Relaxed structures from a DFT study of interstitial S at the asymmetric 52.2° grain boundary (3 -4 0)/(2 -11 10) (Σ75) in fcc Cu

They can include metastable forms and reference structures, such as a clean host or a free molecule. Learned potentials proposed many of the starting structures, and made any amorphous part.

The boundary with its guest (Cu249S2), relaxed in r2SCAN:
251
Lattice="9.1162 0 -0.0031 2.1037 10.5187 0.005 3.6131 1.7298 30.432" pbc="T T T"
Cu 0 0 0
Cu 9.801 3.519 0.014
Cu 8.071 7.521 0.342
Cu 6.663 0.482 0.365
Cu 7.359 3.99 0.362
Cu 4.201 0.974 0.719
Cu 4.904 4.472 0.713
Cu 5.617 8.013 0.714
Cu 3.159 8.494 1.049
Cu 1.742 1.468 1.084
Cu 2.453 4.971 1.066
Cu 9.12 5.474 1.434
Cu 9.821 8.982 1.426
Cu 8.412 1.95 1.459
Cu 6.659 5.964 1.747
Cu 5.955 2.429 1.782
Cu 7.366 9.485 1.809
Cu 4.212 6.454 2.122
Cu 4.907 9.968 2.144
Cu 3.496 2.918 2.167
Cu 1.046 3.422 2.522
Cu 1.76 6.954 2.483
Cu 2.446 10.446 2.509
Cu 7.722 3.911 2.844
Cu 8.414 7.452 2.829
Cu 7.011 0.411 2.891
Cu 5.246 4.398 3.17
Cu 5.971 7.938 3.209
Cu 4.554 0.908 3.267
Cu 3.505 8.427 3.54
Cu 2.089 1.379 3.598
Cu 2.81 4.895 3.552
Cu 9.51 5.415 3.928
Cu 10.142 8.905 3.939
Cu 8.761 1.872 4
Cu 7.012 5.883 4.176
Cu 6.306 2.376 4.266
Cu 7.701 9.412 4.353
Cu 4.557 6.402 4.602
Cu 5.262 9.866 4.639
Cu 3.846 2.836 4.718
Cu 1.427 3.359 5.028
Cu 2.119 6.877 4.977
Cu 2.735 10.344 5.023
Cu 8.189 3.912 5.314
Cu 8.728 7.315 5.3
Cu 7.306 0.357 5.465
Cu 5.579 4.385 5.592
Cu 6.277 7.794 5.735
Cu 4.882 0.914 5.9
Cu 3.208 4.847 5.999
Cu 3.786 8.308 6.027
Cu 2.419 1.215 6.08
Cu 10.361 8.735 6.435
Cu 9.141 1.859 6.542
Cu 6.764 2.567 6.634
Cu 10.042 5.487 6.591
Cu 7.273 5.717 6.588
Cu 7.914 9.291 6.854
Cu 5.451 9.686 7.099
Cu 4.837 6.296 7.171
Cu 2.019 3.136 7.406
Cu 4.567 3.225 7.537
Cu 3.022 10.154 7.502
Cu 8.634 7.212 7.747
Cu 8.627 4.081 7.879
Cu 6.105 0.798 8.087
Cu 2.666 7.578 8.064
Cu 3.652 1.113 8.334
Cu 3.013 5.124 8.38
Cu 6.322 7.918 8.419
S 8.353 0.808 8.593
Cu 6.586 5.528 8.835
Cu 9.74 8.986 8.929
Cu 6.742 3.1 8.99
Cu 1.555 1.329 9.345
Cu 10.083 6.179 9.251
Cu 4.273 9.216 9.369
Cu 10.398 3.778 9.539
Cu 4.466 6.713 9.641
Cu 7.445 9.733 9.809
Cu 4.744 4.219 9.871
Cu 5.099 1.764 10.09
Cu 7.994 7.258 10.129
Cu 8.289 4.731 10.345
Cu 8.621 2.275 10.439
Cu 11.476 7.79 10.547
Cu 11.212 10.248 10.502
Cu 2.706 5.297 10.843
Cu 3.007 2.756 10.899
Cu 5.433 10.79 10.886
Cu 5.859 8.25 11.022
Cu 6.189 5.777 11.265
Cu 6.88 0.745 11.432
Cu 6.528 3.283 11.446
Cu 9.349 8.809 11.47
Cu 9.701 6.298 11.721
Cu 10.404 1.3 11.94
Cu 10.034 3.794 11.932
Cu 3.779 9.29 11.986
Cu 4.098 6.815 12.171
Cu 4.423 4.296 12.362
Cu 7.226 9.819 12.419
Cu 4.766 1.792 12.483
Cu 7.601 7.32 12.62
Cu 7.931 4.825 12.836
Cu 8.281 2.304 12.933
Cu 10.759 10.327 12.957
Cu 11.106 7.839 13.071
Cu 11.444 5.338 13.304
Cu 2.675 2.831 13.426
Cu 5.507 8.347 13.548
Cu 5.135 10.844 13.46
Cu 5.83 5.84 13.746
Cu 6.537 0.833 13.95
Cu 6.177 3.339 13.922
Cu 8.992 8.862 14.002
Cu 9.343 6.363 14.204
Cu 9.676 3.851 14.391
Cu 10.043 1.354 14.45
Cu 12.51 9.373 14.504
Cu 3.738 6.876 14.655
Cu 4.073 4.364 14.861
Cu 4.425 1.867 14.968
Cu 6.894 9.893 14.978
Cu 7.243 7.384 15.115
Cu 7.579 4.881 15.317
Cu 7.929 2.372 15.454
Cu 10.398 10.398 15.465
Cu 10.75 7.901 15.572
Cu 11.085 5.389 15.777
Cu 2.313 2.892 15.928
Cu 5.147 8.413 16.041
Cu 4.779 10.911 15.982
Cu 5.479 5.902 16.228
Cu 5.831 3.403 16.431
Cu 8.645 8.926 16.51
Cu 8.286 11.432 16.483
Cu 8.993 6.425 16.687
Cu 9.315 3.918 16.885
Cu 9.688 1.421 16.973
Cu 12.147 9.434 17.007
Cu 3.379 6.927 17.129
Cu 3.717 4.426 17.361
Cu 4.063 1.938 17.475
Cu 6.541 9.961 17.499
Cu 6.892 7.44 17.596
Cu 7.222 4.945 17.813
Cu 10.056 10.473 17.949
Cu 7.597 2.446 18.013
Cu 10.4 7.969 18.07
Cu 10.724 5.45 18.261
Cu 11.044 2.975 18.446
Cu 4.789 8.471 18.5
Cu 4.419 10.965 18.492
Cu 5.122 5.967 18.711
Cu 5.474 3.456 18.962
Cu 8.295 8.982 18.986
Cu 7.942 11.519 19
Cu 8.634 6.488 19.167
Cu 8.963 4.015 19.41
Cu 9.39 1.475 19.547
Cu 11.816 9.509 19.533
Cu 12.117 6.968 19.589
Cu 3.611 2.017 19.93
Cu 3.347 4.475 19.885
Cu 6.202 9.99 19.993
Cu 6.534 7.534 20.087
Cu 6.829 5.007 20.303
Cu 9.723 10.501 20.342
Cu 7.378 2.531 20.623
Cu 10.079 8.046 20.561
Cu 10.357 5.551 20.791
Cu 4.425 8.487 20.893
Cu 10.549 3.049 21.064
Cu 13.268 10.936 21.087
Cu 4.74 6.086 21.181
Cu 8.081 9.165 21.442
Cu 5.082 3.279 21.503
Cu 8.237 6.737 21.598
S 6.48 11.441 21.84
Cu 8.501 4.347 22.014
Cu 11.81 7.141 22.052
Cu 11.171 11.152 22.098
Cu 8.718 11.467 22.346
Cu 12.157 4.687 22.368
Cu 6.196 8.184 22.553
Cu 6.189 5.053 22.685
Cu 11.801 2.111 22.93
Cu 10.255 9.04 22.895
Cu 12.804 9.128 23.026
Cu 9.372 2.579 23.333
Cu 9.986 5.968 23.261
Cu 6.909 2.974 23.579
Cu 7.55 6.548 23.845
Cu 4.781 6.778 23.842
Cu 8.059 9.698 23.798
Cu 5.681 10.406 23.891
Cu 4.462 3.53 23.997
Cu 11.036 3.957 24.405
Cu 11.614 7.418 24.434
Cu 12.404 11.05 24.352
Cu 9.941 11.351 24.533
Cu 8.546 4.471 24.697
Cu 9.244 7.88 24.84
Cu 7.516 11.908 24.968
Cu 6.095 4.95 25.133
Cu 6.634 8.353 25.118
Cu 12.088 1.921 25.409
Cu 13.395 8.906 25.404
Cu 12.704 5.388 25.455
Cu 10.977 9.429 25.714
Cu 9.561 2.399 25.793
Cu 10.266 5.863 25.83
Cu 7.122 2.853 26.08
Cu 8.517 9.889 26.166
Cu 7.811 6.382 26.256
Cu 6.062 10.393 26.433
Cu 4.681 3.36 26.493
Cu 5.312 6.85 26.504
Cu 12.734 10.886 26.835
Cu 11.318 3.838 26.893
Cu 12.012 7.369 26.881
Cu 8.851 4.327 27.223
Cu 10.269 11.357 27.165
Cu 9.577 7.867 27.262
Cu 7.812 11.854 27.541
Cu 6.409 4.813 27.603
Cu 7.101 8.354 27.588
Cu 12.377 1.819 27.923
Cu 13.062 5.311 27.949
Cu 13.777 8.843 27.91
Cu 9.915 2.297 28.288
Cu 10.61 5.811 28.31
Cu 11.326 9.347 28.266
Cu 7.457 2.78 28.623
Cu 8.868 9.836 28.65
Cu 8.163 6.301 28.686
Cu 5.002 3.283 29.006
Cu 5.703 6.791 28.998
Cu 6.411 10.315 28.973
Cu 13.081 10.797 29.348
Cu 11.664 3.771 29.383
Cu 12.37 7.294 29.366
Cu 9.206 4.252 29.719
Cu 9.918 7.793 29.719
Cu 10.622 11.291 29.713
Cu 6.752 4.744 30.09
Cu 7.464 8.275 30.071
Cu 8.16 11.783 30.067
Cu 5.022 8.746 30.418
